Relaxed structures: Ba3Ag on amorphous ZrO2

The learned potential PET-MAD made the oxide and the electrode by melting and quenching. DFT then relaxed the atoms toward forces of 0.1 eV/Å.

A periodic stack of oxide and electrode (Ag6Ba17O84Zr42), relaxed in r2SCAN:
149
Lattice="10.5 0 0 0 10.5 0 0 0 25.8671" pbc="T T T"
Zr 3.234 2.492 0.159
Zr 3.52 9.447 0.213
Zr 10.036 9.388 0.163
Zr 1.221 5.921 0.353
O 3.099 7.151 0.413
O 8.363 8.216 0.355
Zr 10.102 2.405 0.856
Zr 6.745 1.059 0.993
O 5.236 2.742 1.12
O 5.128 8.288 1.089
O 8.017 2.786 1.291
O 0.311 7.677 1.261
O 0.232 0.389 1.442
O 3.284 0.665 1.366
O 0.305 4.264 1.381
Zr 6.675 4.479 1.383
O 4.94 5.599 1.611
Zr 6.997 7.944 1.883
O 2.712 3 2.112
O 7.456 9.962 2.133
O 2.576 8.915 2.176
O 2.051 5.951 2.34
O 7.857 5.995 2.29
Zr 3.852 7.105 2.472
Zr 1.805 0.333 2.733
O 5.884 1.145 2.963
O 0.279 2.311 3.2
Zr 4.497 2.663 3.159
Zr 0.916 7.614 3.225
Zr 1.429 4.089 3.38
O 6.21 3.966 3.468
O 5.587 7.48 3.583
Zr 8.767 5.901 4.04
O 9.435 7.853 3.986
Zr 7.209 0.137 4.143
O 3.116 1.154 4.101
O 0.306 5.733 4.12
O 1.012 9.509 4.098
O 9.217 0.364 4.207
O 3.345 4.233 4.225
O 2.796 7.403 4.341
O 8.834 4.02 4.944
Zr 9.825 2.143 5.083
O 5.012 2.475 5.243
Zr 6.705 3.73 5.408
Zr 6.352 8.001 5.392
O 1.062 3.403 5.474
O 7.377 6.152 5.465
Zr 9.993 9.366 5.551
O 5.7 10.157 5.615
O 7.669 1.914 5.711
Zr 3.96 0.662 5.836
O 8.067 9.08 6.128
Zr 3.431 3.878 6.19
Zr 2.775 7.7 6.271
O 0.678 7.909 6.458
O 10.258 0.675 6.571
O 4.8 7.666 6.689
O 2.864 9.736 6.688
O 5.329 4.462 6.759
O 2.697 5.668 6.918
Ba 0.102 5.405 7.031
O 3.221 2.072 7.132
Ba 7.544 0.471 7.85
Ba 1.569 0.669 8.489
Ba 5.17 6.082 8.65
Ba 10.226 8.129 11.227
Ba 10.071 3.648 11.328
Ag 2.083 5.879 11.308
Ba 4.016 3.227 12.069
Ba 4.12 8.428 12.362
Ba 7.663 0.596 12.946
Ba 7.569 6.025 13.498
Ba 1.196 0.845 14.273
Ag 4.693 0.589 14.494
Ag 6.21 3.228 14.541
Ag 9.106 3.247 14.784
Ba 1.299 5.629 14.984
Ag 6.44 8.848 15.154
Ag 3.584 3.055 15.386
Ba 7.017 1.484 17.122
Ba 6.387 5.454 17.318
Ba 4.017 9.449 17.595
Ba 8.786 8.649 18.106
Ba 0.561 1.152 18.598
O 0.286 7.293 18.729
O 6.805 3.378 18.798
O 3.128 7.535 18.942
O 4.601 4.879 18.98
O 8.161 6.28 19.242
O 5.265 0.874 19.336
Zr 10.162 5.487 19.329
O 8.374 1.212 19.401
O 2.476 10.042 19.569
O 3.098 2.441 19.674
O 0.052 3.353 19.663
Zr 5.105 3.146 20.01
O 10.359 9.655 20.045
O 1.645 5.483 20.091
Zr 1.476 8.331 20.082
Zr 8.254 3.117 20.221
Zr 3.695 6.137 20.197
O 7.74 9.166 20.352
Zr 6.768 0.429 20.649
Zr 1.766 3.51 20.794
Zr 3.454 0.675 20.978
O 5.535 6.904 20.989
O 9.317 5.128 21.202
Zr 7.497 6.216 21.168
O 6.538 4.269 21.256
O 3.599 4.359 21.521
O 1.761 1.645 21.702
O 5.157 1.95 21.748
O 2.981 7.536 21.765
O 0.402 7.921 21.82
Zr 9.296 9.314 21.787
O 5.065 9.903 21.941
O 8.806 2.82 22.284
O 8.219 7.641 22.389
O 7.62 0.104 22.55
Zr 4.911 7.993 22.64
O 1.105 4.089 22.73
O 10.208 0.355 23.042
Zr 9.643 4.434 23.307
O 7.69 5.322 23.283
Zr 5.982 3.989 23.365
Zr 1.59 8.241 23.427
O 4.632 5.792 23.495
Zr 1.663 0.908 23.59
Zr 5.043 0.874 23.597
Zr 2.867 4.758 23.579
Zr 8.586 1.414 23.768
O 4.089 3.038 24.014
O 6.654 2.212 24.123
O 1.743 6.375 24.19
O 6.246 7.68 24.179
O 3.719 8.524 24.175
O 9.886 8.498 24.156
Zr 8.274 7.149 24.454
O 3.394 0.738 24.779
O 9.501 3.03 24.767
O 9.79 5.786 24.897
O 1.488 9.542 25.126
O 6.113 4.698 25.29
O 1.288 2.053 25.498
Zr 5.049 6.544 25.529
O 5.608 0.072 25.563
O 2.646 4.478 25.603
O 8.696 0.59 25.696

A periodic stack of oxide and electrode (Ag6Ba17O84Zr42), relaxed in r2SCAN:
149
Lattice="10.5 0 0 0 10.5 0 0 0 25.285" pbc="T T T"
Zr 6.684 0.696 0.107
Zr 6.726 5.084 0.15
O 7.891 9.521 0.152
O 2.717 0.755 0.273
Zr 1.719 2.609 0.299
Zr 9.14 2.891 0.668
O 0.27 4.287 0.929
O 2.869 6.105 1.035
O 0.078 6.861 1.197
O 0.108 1.688 1.426
Zr 9.026 8.361 1.401
Zr 1.896 8.106 1.471
O 8.291 4.621 1.641
O 0.302 9.363 1.714
O 3.146 2.894 1.758
O 5.64 0.836 1.892
O 7.767 2.041 1.874
O 5.654 4.52 1.905
O 3.499 9.292 2.1
Zr 3.661 0.864 2.217
Zr 3.57 4.833 2.464
Zr 10.171 5.406 2.709
O 8.516 9.821 2.766
O 8.552 7.044 2.909
Zr 10.305 0.473 3.106
O 1.87 0.594 3.167
Zr 7.121 3.884 3.24
O 1.59 4.663 3.246
O 2.013 7.646 3.397
O 5.949 9.028 3.38
Zr 6.985 0.392 3.636
O 4.344 6.396 3.57
Zr 4.098 8.392 3.914
O 9.076 4.104 4.012
O 4.122 0.825 4.334
O 8.802 1.268 4.341
O 6.368 2.345 4.317
O 3.847 3.991 4.44
Zr 7.295 7.758 4.421
O 0.71 2.188 4.745
O 6.872 5.421 4.653
O 0.053 6.063 4.746
O 0.394 9.843 4.911
Zr 2.158 0.568 5.155
Zr 1.704 4.069 5.19
Zr 1.221 7.779 5.301
O 7.419 9.687 5.382
Zr 4.675 5.686 5.549
O 2.96 9.163 5.503
O 5.379 7.594 5.616
Zr 4.823 2.415 5.718
Zr 8.862 5.25 5.758
Zr 9.545 2.201 5.979
O 2.604 5.867 6.037
O 2.753 2.322 6.255
O 8.254 7.15 6.269
Zr 9.287 8.987 6.31
O 0.166 4.126 6.542
O 8.16 3.545 6.646
O 5.2 4.167 6.729
O 9.719 0.674 7.159
O 0.426 8.044 7.233
O 5.232 1.431 7.356
Ba 5.71 9.423 7.449
Ba 1.413 6.054 8.473
Ba 6.73 3.415 8.744
Ba 3.1 1.97 8.906
Ba 9.787 10.01 9.446
Ag 4.118 4.97 10.543
Ag 6.641 0.586 10.772
Ag 9.015 2.17 11.556
Ba 4.766 8.19 11.566
Ba 1.416 4.923 12.623
Ba 7.906 5.34 12.783
Ba 4.928 2.679 12.88
Ba 1.34 0.195 13.002
Ba 7.925 10.222 13.657
Ag 10.374 7.708 13.97
Ag 9.773 2.742 14.307
Ag 7.239 3.026 15.328
Ba 2.96 7.787 15.844
Ba 1.805 3.14 16.537
Ba 9.184 6.127 16.738
Ba 5.046 0.66 16.822
Ba 9.131 0.648 17.606
O 4.715 8.738 17.912
O 0.507 4.636 18.137
Ba 5.396 5.007 18.061
O 1.662 7.766 18.293
O 8.529 8.381 18.341
O 5.593 2.325 18.657
O 3.139 3.963 18.757
O 8.526 2.811 18.949
Zr 2.021 5.764 19.033
Zr 6.592 8.603 18.957
O 3.168 0.355 19.442
Zr 10.381 8.222 19.409
Zr 3.231 8.826 19.398
O 9.272 5.934 19.487
Zr 3.753 2.387 19.778
Zr 9.934 3.947 19.765
O 3.748 6.646 19.753
O 6.568 6.769 19.928
O 10.178 10.333 19.897
O 7.085 10.16 20.153
Zr 6.866 2.632 20.254
O 4.946 8.78 20.543
O 5.365 3.966 20.831
O 1.552 8.854 20.785
O 1.485 5.111 20.92
Zr 1.537 0.534 21.144
O 8.111 4.111 21.216
O 5.258 1.605 21.254
Zr 8.238 6.241 21.251
O 9.335 8.069 21.267
O 0.058 2.844 21.431
Zr 4.864 6.761 21.529
O 2.817 2.559 21.619
Zr 8.942 10.17 21.591
O 7.967 1.561 21.719
Zr 5.638 10.212 21.842
Zr 0.983 7.115 22.04
O 2.973 7.229 22.363
O 3.193 10.469 22.361
O 0.021 0.313 22.504
Zr 1.535 3.86 22.545
O 9.849 5.51 22.45
O 6.77 6.698 22.58
Zr 8.974 2.935 22.85
Zr 4.691 3.101 22.846
O 4.232 5.174 22.811
O 7.328 9.58 22.818
O 4.969 8.514 23.029
O 5.293 1.021 23.777
O 1.539 5.536 23.834
O 10.471 7.667 23.786
O 0.243 2.907 24.04
O 2.954 3.208 24.092
Zr 3.684 9.995 24.228
O 5.945 3.645 24.331
Zr 3.392 6.413 24.298
Zr 6.663 8.162 24.254
O 8.518 4.367 24.389
O 8.245 1.754 24.464
Zr 10.048 5.925 24.568
O 2.719 8.304 24.852
O 5.397 6.553 25.007
O 8.086 6.873 25.248
O 5.43 9.505 25.246

A periodic stack of oxide and electrode (Ag6Ba17O84Zr42), relaxed in r2SCAN:
149
Lattice="10.5 0 0 0 10.5 0 0 0 25.0664" pbc="T T T"
Zr 4.042 0.909 0.061
Zr 3.52 4.441 0.1
O 7.865 7.851 0.078
Zr 7.146 2.726 0.255
O 4.981 2.861 0.298
O 8.909 3.926 0.276
Zr 7.26 9.853 0.419
O 1.18 8.403 0.545
O 5.106 5.613 0.73
O 0.565 1.043 0.835
O 2.236 5.893 0.824
O 8.239 1.146 1.068
O 9.41 9.483 1.304
O 5.642 0.726 1.526
O 2.982 10.385 1.46
O 10.236 6.022 1.671
O 0.408 3.328 1.888
O 7.565 6.041 1.867
O 4.105 8.185 1.917
O 6.842 3.497 2.095
O 6.642 8.726 2.132
Zr 2.139 1.829 2.191
O 3.11 3.833 2.203
Zr 5.59 6.849 2.198
Zr 8.916 7.634 2.329
Zr 2.024 8.64 2.365
Zr 9.721 0.817 2.461
Zr 4.985 2.68 2.627
Zr 8.811 4.373 2.611
Zr 1.429 5.152 2.596
Zr 4.896 9.88 2.905
O 1.112 0.059 3.221
O 2.37 6.725 3.532
O 0.18 8.101 3.475
O 3.791 1.174 3.56
O 8.951 10.065 3.91
O 9.123 2.184 3.955
O 3.299 9.251 4.082
O 6.345 1.899 4.151
O 10.458 4.693 4.201
O 5.166 7.043 4.215
O 8.148 7.543 4.274
O 1.831 2.55 4.414
O 4.611 3.784 4.421
O 7.589 4.607 4.373
O 6.003 9.863 4.655
Zr 2.286 0.402 4.986
Zr 7.626 0.592 5.042
Zr 8.936 5.816 5.341
Zr 3.28 7.441 5.296
Zr 10.204 8.942 5.266
Zr 10.491 2.886 5.425
Zr 6.382 3.442 5.448
Zr 6.577 7.957 5.55
O 1.697 8.912 5.849
O 0.3 0.726 5.864
Zr 3.242 3.51 5.972
O 3.015 5.658 6.294
O 9.988 7.294 6.4
O 7.928 9.441 6.399
O 3.256 1.368 6.485
O 7.326 1.924 6.562
O 9.317 4.153 6.612
O 7.169 6.356 6.618
O 4.75 8.12 6.618
O 1.414 3.374 6.902
O 5.017 3.637 7.015
Ba 5.228 0.257 7.618
Ba 0.829 5.593 8.041
Ba 5.052 5.972 8.212
Ba 1.322 1.155 8.458
Ba 8.091 3.014 8.888
Ba 8.473 8.515 8.952
Ag 6.453 0.605 10.892
Ag 0.252 3.587 10.961
Ba 3.682 2.91 11.618
Ba 3.918 9.005 11.616
Ba 7.489 5.455 12.367
Ba 0.896 6.399 12.498
Ag 7.17 8.895 12.479
Ba 9.861 0.639 12.65
Ag 1.167 3.243 13.812
Ag 2.533 0.693 13.894
Ag 8.88 7.789 14.329
Ba 5.976 0.942 14.383
Ba 9.67 4.991 16.262
Ba 1.33 8.708 16.276
Ba 5.88 7.846 16.525
Ba 2.265 2.242 16.997
O 0.899 6.508 17.795
O 3.61 8.024 18.126
O 3.128 4.558 18.253
O 1.919 10.376 18.331
O 6.211 4.032 18.502
Ba 7.116 1.535 18.656
O 4.292 1.763 18.758
O 9.683 8.761 18.77
Zr 3.97 10.047 18.814
Zr 2.593 6.471 18.922
O 6.002 9.592 18.88
O 0.013 1.99 18.977
O 9.161 4.887 19.091
Zr 0.16 10.439 19.404
Zr 4.436 3.662 19.451
Zr 7.236 5.437 19.542
Zr 10.101 6.825 19.471
Zr 7.676 8.617 19.856
O 1.537 7.868 20.217
O 8.705 0.079 20.311
Zr 10.188 3.44 20.295
O 6.272 7.061 20.382
O 0.889 5.213 20.468
O 3.578 5.704 20.61
O 3.605 10.432 20.923
O 5.879 4.465 21.04
O 9.02 7.407 21.142
O 1.003 10.449 21.194
O 6.249 1.362 21.271
O 8.688 2.718 21.3
O 3.577 3.032 21.278
O 1.11 2.898 21.703
O 7.085 9.322 21.909
Zr 2.397 1.295 22.001
Zr 2.24 4.692 21.98
Zr 5.131 6.414 21.953
Zr 2.054 8.596 22.033
Zr 8.3 0.92 22.201
O 4.2 8.252 22.182
Zr 5.28 10.127 22.325
Zr 5.612 2.971 22.48
O 2.066 6.663 22.839
Zr 8.492 7.916 23.04
O 4.242 1.402 23.076
O 6.712 6.687 23.109
O 0.26 8.418 23.148
O 4.113 4.764 23.179
O 10.08 1.471 23.545
O 2.163 10.348 23.523
O 6.907 1.451 23.652
O 6.814 4.061 23.701
O 9.427 6.147 23.823
O 8.668 9.908 23.811
O 1.305 4.479 23.932
O 5.428 9.838 24.352
Zr 0.782 6.617 24.491
Zr 0.143 10.016 24.555
Zr 7.609 5.694 24.75
Zr 0.249 2.909 24.833
O 2.436 2.458 25.056

A periodic stack of oxide and electrode (Ag6Ba17O84Zr42), relaxed in r2SCAN:
149
Lattice="10.5 0 0 0 10.5 0 0 0 25.0678" pbc="T T T"
O 6.293 3.618 0.132
O 8.842 2.961 0.214
Zr 8.086 5.051 0.167
Zr 7.553 8.476 0.175
Zr 7.02 1.518 0.308
Zr 4.046 10.324 0.341
O 8.384 10.356 0.283
Zr 4.747 5.06 0.56
O 2.96 5.885 0.761
O 0.122 1.267 1.04
O 8.809 7.035 1.136
O 0.75 3.755 1.353
O 3.812 8.742 1.444
O 0.175 9.082 1.534
O 2.813 0.901 1.55
O 5.379 1.024 1.665
O 3.742 3.686 1.747
O 0.713 6.513 1.927
O 6.524 8.83 1.908
O 8.127 4.435 2.147
Zr 9.481 2.782 2.242
O 5.554 5.959 2.202
O 7.824 1.562 2.28
Zr 2.071 4.996 2.314
Zr 1.185 0.137 2.587
Zr 4.724 7.814 2.935
Zr 3.954 2.057 2.985
Zr 9.83 7.668 2.988
Zr 6.794 10.49 3.165
O 10.293 1.337 3.631
Zr 6.806 4.994 3.609
O 3.151 6.442 3.612
O 10.29 3.924 3.834
O 8.493 9.176 3.807
O 2.349 1.301 4.034
O 5.378 3.49 3.975
O 8.263 6.521 3.953
O 2.603 3.858 4.199
O 0.652 9.264 4.197
O 5.194 0.902 4.311
O 5.891 8.897 4.346
O 0.29 6.699 4.611
Zr 0.956 2.649 4.928
O 5.699 6.207 4.938
Zr 2.165 7.851 4.947
O 7.717 0.949 4.98
O 7.762 3.954 5.119
Zr 3.97 5.072 5.242
Zr 9.528 10.485 5.223
Zr 9.525 5.23 5.401
Zr 7.496 7.912 5.466
Zr 6.288 2.367 5.618
Zr 4.745 9.752 5.876
O 0.197 1.271 6.266
O 2.869 6.315 6.303
O 0.295 4.034 6.395
O 2.919 9.079 6.381
O 8.734 9.181 6.493
O 4.916 3.828 6.597
O 8.322 6.39 6.578
O 5.364 0.917 6.915
O 6.021 8.471 6.871
Ba 6.307 5.779 8
Ba 10.185 2.59 8.416
Ba 2.147 7.567 8.52
Ba 7.36 9.946 8.646
Ba 4.316 2.426 8.748
Ag 10.396 9.703 10.558
Ag 4.119 5.943 10.9
Ag 6.657 1.424 11.465
Ba 7.305 5.355 12.165
Ba 4.047 9.336 12.21
Ba 0.123 2.063 12.378
Ba 0.94 6.442 12.534
Ba 4.125 3.042 12.808
Ba 8.06 9.388 13.136
Ag 4.051 6.342 13.854
Ag 7.531 2.5 13.962
Ag 9.419 4.587 14.624
Ba 9.996 1.7 16.32
Ba 6.24 5.51 16.319
Ba 2.796 8.768 16.324
Ba 2.265 4.519 16.434
Ba 5.671 1.239 16.601
Ba 9.704 7.161 17
O 8.002 1.724 17.907
O 0.933 2.403 18.428
O 5.753 7.006 18.443
O 0.963 9.382 18.427
O 5.58 3.147 18.596
O 7.95 5.31 18.657
O 6.062 10.213 18.69
O 3.413 0.909 18.777
O 0.87 6.087 18.921
O 3.36 8.105 18.852
Zr 8.016 0.047 19.152
Zr 7.589 3.257 19.196
O 3.036 4.354 19.326
Zr 4.14 6.276 19.386
Zr 1.288 0.678 19.513
Zr 0.869 4.119 19.613
Zr 7.291 6.823 19.718
O 8.534 8.464 19.726
Zr 4.407 9.759 19.747
Zr 4.083 2.589 19.833
Zr 1.387 7.905 19.777
O 9.896 0.579 20.192
O 9.375 3.682 20.38
O 2.428 9.643 20.823
O 2.046 2.093 20.868
O 5.701 5.95 20.865
O 6.884 3.004 21.126
O 2.864 6.792 21.072
O 4.668 0.922 21.172
O 5.351 8.752 21.216
O 7.52 10.375 21.239
O 0.902 4.884 21.54
O 0.396 8.167 21.523
Zr 8.665 1.684 21.633
O 8.307 6.647 21.622
O 4.086 3.452 21.739
Zr 8.982 8.784 21.9
Zr 9.403 4.903 22.177
Zr 2.723 5.15 22.505
Zr 5.857 10.299 22.578
Zr 2.965 1.716 22.73
Zr 2.567 8.43 22.667
O 9.563 0.048 22.796
O 9.794 2.976 22.847
Zr 5.949 6.812 22.773
Zr 5.9 3.345 22.905
O 7.12 8.552 23.122
O 7.507 4.706 23.171
O 7.14 1.574 23.258
O 3.618 10.193 23.319
O 4.292 7.655 23.36
O 4.722 5.096 23.502
O 1.77 6.573 23.521
O 2.172 3.544 23.639
O 1.323 1.138 23.835
O 4.65 1.931 23.881
O 9.496 8.261 24.062
O 9.923 5.364 24.242
O 1.508 8.917 24.371
Zr 0.432 2.861 24.556
Zr 10.373 10.226 24.639
O 5.951 10.148 24.664
O 6.571 6.525 24.818
Zr 0.476 7.147 25.034

A periodic stack of oxide and electrode (Ag6Ba17O84Zr42), relaxed in r2SCAN:
149
Lattice="10.5 0 0 0 10.5 0 0 0 25.5744" pbc="T T T"
Zr 2.354 2.843 0.163
Zr 2.078 7.919 0.216
Zr 9.857 0.281 0.36
Zr 7.583 3.449 0.455
Zr 9.93 5.797 0.48
O 6.156 10.303 0.876
O 3.587 1.337 0.995
O 3.645 6.678 1.042
O 0.938 4.213 1.172
O 0.945 1.564 1.265
O 8.815 1.891 1.312
O 3.562 4.1 1.379
O 6.128 4.836 1.477
O 6.234 7.661 1.501
O 3.099 9.228 1.529
O 6.26 2.288 1.637
O 0.987 6.854 1.665
O 8.82 4.446 1.917
O 8.964 7.002 1.861
O 8.861 9.89 1.975
Zr 7.229 0.619 2.397
Zr 2.462 0.488 2.535
Zr 10.314 2.952 2.535
Zr 2.349 5.456 2.455
Zr 4.609 8.276 2.586
Zr 7.289 6.209 2.744
Zr 5.34 3.473 3.024
Zr 9.636 8.336 3.261
O 3.812 1.893 3.543
O 0.857 9.79 3.498
O 5.977 9.757 3.498
O 3.174 7.126 3.576
O 1.278 1.843 3.725
O 0.984 4.45 3.84
O 3.744 4.529 3.954
O 6.328 1.806 4.106
O 9.098 1.846 4.08
O 6.687 4.572 4.103
O 5.723 7.115 4.062
O 3.463 9.818 4.076
O 8.39 6.6 4.488
O 0.417 7.352 4.583
Zr 4.819 0.592 4.917
Zr 7.131 8.515 4.926
O 8.948 9.518 4.879
Zr 0.162 0.635 5.146
Zr 2.535 2.963 5.094
Zr 2.105 8.431 5.105
Zr 4.012 6.113 5.402
Zr 0.647 5.637 5.575
Zr 7.764 1.615 5.684
Zr 7.521 5.443 5.992
O 6.436 10.49 6.07
O 3.996 1.966 6.16
O 0.992 2.289 6.166
O 3.888 7.991 6.206
O 2.513 4.697 6.302
O 1.153 9.776 6.253
O 9.265 0.881 6.75
O 7.51 3.304 6.655
O 9.525 5.269 6.711
O 5.532 5.461 6.658
O 7.413 7.459 6.728
Ba 9.691 8.648 7.57
Ba 9.947 3.004 8.1
Ba 5.197 3.312 8.115
Ba 5.522 8.241 8.237
Ba 2.262 6.103 8.869
Ag 0.783 8.607 10.642
Ag 5.592 5.831 10.761
Ag 6.317 3.12 11.301
Ag 3.486 7.819 11.361
Ba 8.759 0.373 11.496
Ba 2.97 0.687 11.592
Ba 8.961 5.098 11.936
Ba 3.358 4.695 12.807
Ba 6.138 8.076 13.35
Ba 0.935 8.229 13.805
Ag 10.336 0.831 14.398
Ba 6.579 2.24 14.447
Ag 2.714 0.822 14.899
Ba 0.681 3.373 16.431
Ba 4.004 8.656 16.905
Ba 7.851 6.524 17.528
Ba 9.957 10.256 17.709
Ba 4.045 2.46 18.003
O 1.067 1.544 18.417
O 1.626 4.089 18.76
O 2.949 7.36 18.805
O 3.939 10.131 19.124
O 8.561 8.47 19.259
O 5.968 1.669 19.405
O 4.264 4.81 19.392
O 6.409 6.765 19.479
O 7.634 4.189 19.578
Zr 2.438 5.649 19.734
O 0.889 9.265 19.669
O 0.185 6.269 20.004
Zr 1.306 2.495 20.073
Zr 2.767 8.874 20.188
Zr 7.698 2.078 20.308
Zr 5.885 5.049 20.5
O 3.333 2.04 20.578
O 9.872 3.08 20.74
Zr 9.251 5.048 20.737
Zr 9.956 8.237 20.67
Zr 4.905 0.531 20.823
Zr 6.954 8.25 20.85
O 7.018 0.032 21.135
O 4.915 8.909 21.299
O 2.197 4.355 21.437
O 8.503 6.846 21.538
O 2.497 7.083 21.509
O 2.771 10.163 21.794
O 4.888 3.944 22.044
O 5.773 6.566 21.966
O 1.204 1.851 22.136
O 7.598 4.525 22.114
O 8.335 1.879 22.449
O 10.348 9.453 22.384
O 10.26 4.989 22.547
Zr 3.213 2.789 22.603
Zr 8.445 10.181 22.714
O 4.955 1.407 22.782
Zr 6.437 2.955 22.967
Zr 1.686 5.739 22.976
O 7.176 8.482 23.044
Zr 10.127 2.935 23.071
Zr 4.454 7.899 23.095
Zr 7.415 6.23 23.332
Zr 1.527 10.355 23.344
O 1.674 3.726 23.946
O 3.514 5.991 23.878
O 2.64 8.556 23.909
O 2.775 1.247 24.207
O 10.337 1.159 24.152
O 5.116 9.501 24.341
O 6.559 4.562 24.476
O 5.731 6.98 24.54
O 4.215 3.27 24.628
O 6.732 1.915 24.724
O 0.838 6.511 24.689
O 9.245 3.899 24.833
O 8.398 9.879 24.81
O 8.441 6.81 24.939
Zr 4.928 0.944 25.046
Zr 6.824 8.641 25.323
Zr 4.717 5.22 25.392
O 0.852 9.53 25.487

A periodic stack of oxide and electrode (Ag6Ba17O84Zr42), relaxed in r2SCAN:
149
Lattice="10.5 0 0 0 10.5 0 0 0 25.2656" pbc="T T T"
O 10.32 8.236 0.04
Zr 7.957 1.639 0.392
Zr 4.01 10.293 0.379
Zr 3.617 3.27 0.522
O 7.398 3.854 0.722
Zr 6.63 8.292 0.68
O 5.502 6.506 0.864
O 1.734 2.658 1.037
O 9.719 2.61 1.145
O 7.364 10.207 1.091
Zr 0.16 6.637 1.194
O 2.176 10.221 1.337
O 4.623 1.491 1.558
O 2.034 7.144 1.719
O 4.736 8.829 1.677
O 10.289 0.073 1.957
O 3.782 4.689 2.006
O 9.329 5.597 2.318
Zr 3.999 6.927 2.292
O 7.572 1.872 2.521
Zr 8.508 3.764 2.502
O 7.505 7.956 2.518
Zr 0.795 1.85 2.615
O 10.019 8.067 2.844
Zr 8.524 9.768 2.787
Zr 1.335 9.055 3.044
Zr 5.647 1.291 3.311
O 2.502 2.638 3.632
O 10.168 3.171 3.679
O 3.085 8.18 3.85
Zr 8.596 6.735 3.905
O 6.763 10.229 3.914
Zr 3.733 4.264 4.093
O 7.707 4.784 4.131
O 4.825 6.161 4.092
O 1.296 0.356 4.192
O 5.614 3.099 4.162
O 2.038 5.26 4.479
O 4.195 0.582 4.622
O 9.153 10.023 4.718
O 10.093 6.249 5.11
Zr 2.58 1.694 5.496
O 7.534 7.462 5.533
Zr 3.688 9.278 5.512
Zr 0.28 4.243 5.562
Zr 1.667 7.039 5.609
Zr 7.029 3.612 5.73
Zr 5.597 6.924 5.91
Zr 7.418 10.088 5.924
O 3.587 3.336 5.978
Zr 0.357 9.824 5.968
O 7.189 1.603 6.198
O 0.792 2.341 6.232
O 5.601 9.038 6.306
O 8.909 3.979 6.481
O 3.593 7.263 6.534
O 5.964 5.027 6.645
O 2.402 10.45 6.692
O 1.114 5.285 7.043
O 0.668 8.154 7.094
O 8.901 9.894 7.247
Ba 9.173 6.639 7.665
Ba 9.42 1.857 8.06
Ba 3.423 4.81 8.065
Ba 2.267 8.971 8.969
Ba 6.928 9.422 10.645
Ag 9.34 7.09 11.041
Ba 6.932 4.368 11.135
Ba 0.601 4.361 11.782
Ba 3.941 1.639 12.675
Ba 0.135 9.991 12.856
Ba 3.784 6.918 12.98
Ag 7.317 1.479 13.288
Ba 7.985 6.979 14.063
Ag 5.886 9.533 14.055
Ag 5.988 3.976 14.23
Ag 3.2 9.517 14.816
Ag 8.433 10.197 15.264
Ba 9.146 3.287 15.532
Ba 5.895 1.299 16.734
Ba 3.743 4.787 16.716
Ba 1.879 1.171 16.981
Ba 0.012 8.043 17.254
Ba 5.471 7.886 17.546
O 10.408 2.864 17.653
O 1.833 6.078 18.013
O 7.842 8.117 18.488
O 5.065 3.127 18.585
Zr 0.531 4.472 18.816
O 9.761 6.07 18.772
O 5.67 10.113 18.84
O 7.62 1.538 18.926
O 0.652 0.163 18.952
O 3.392 8.601 19.027
Zr 9.69 1.589 19.23
O 3.209 1.265 19.254
O 4.572 5.926 19.422
Zr 7.624 9.864 19.569
Zr 6.702 3.191 19.682
Zr 2.767 6.758 19.658
Zr 3.403 3.121 19.908
Zr 8.395 6.798 20.022
Zr 4.094 10.19 20.117
O 9.583 3.528 20.175
O 1.871 4.802 20.363
O 7.312 5.037 20.353
O 1.361 7.865 20.738
O 9.087 8.605 20.712
Zr 0.278 9.681 20.689
O 6.524 7.528 20.849
O 5.085 3.798 21.149
O 9.791 0.931 21.301
Zr 5.533 5.826 21.426
O 2.196 10.261 21.421
O 6.948 10.26 21.455
O 7.383 2.397 21.595
O 4.584 1.196 21.736
O 3.414 6.385 21.812
O 4.267 8.905 21.812
O 2.646 2.956 21.899
O 9.046 6.173 22.028
Zr 8.795 4.034 22.061
Zr 2.011 4.951 22.54
Zr 2.351 8.276 22.534
Zr 6.119 8.698 22.624
O 0.227 4.124 22.707
Zr 8.386 0.678 22.754
Zr 2.684 1.176 22.791
Zr 5.597 2.594 22.886
O 6.915 4.519 22.929
O 0.289 9.206 22.933
O 5.715 6.77 23.248
O 1.221 6.757 23.288
O 8.082 9.015 23.324
Zr 9.536 7.579 23.443
O 8.975 2.714 23.744
O 1.084 1.417 23.995
O 6.774 1.357 24
O 2.623 9.671 24.124
O 3.976 1.562 24.347
O 4.999 3.945 24.435
O 2.347 4.113 24.36
O 5.453 9.292 24.498
O 9.263 0.4 24.663
Zr 0.324 3.303 24.697
Zr 6.576 5.322 24.785
O 7.927 6.904 24.936
Zr 0.626 10.143 25.034
O 10.368 5.22 25.164
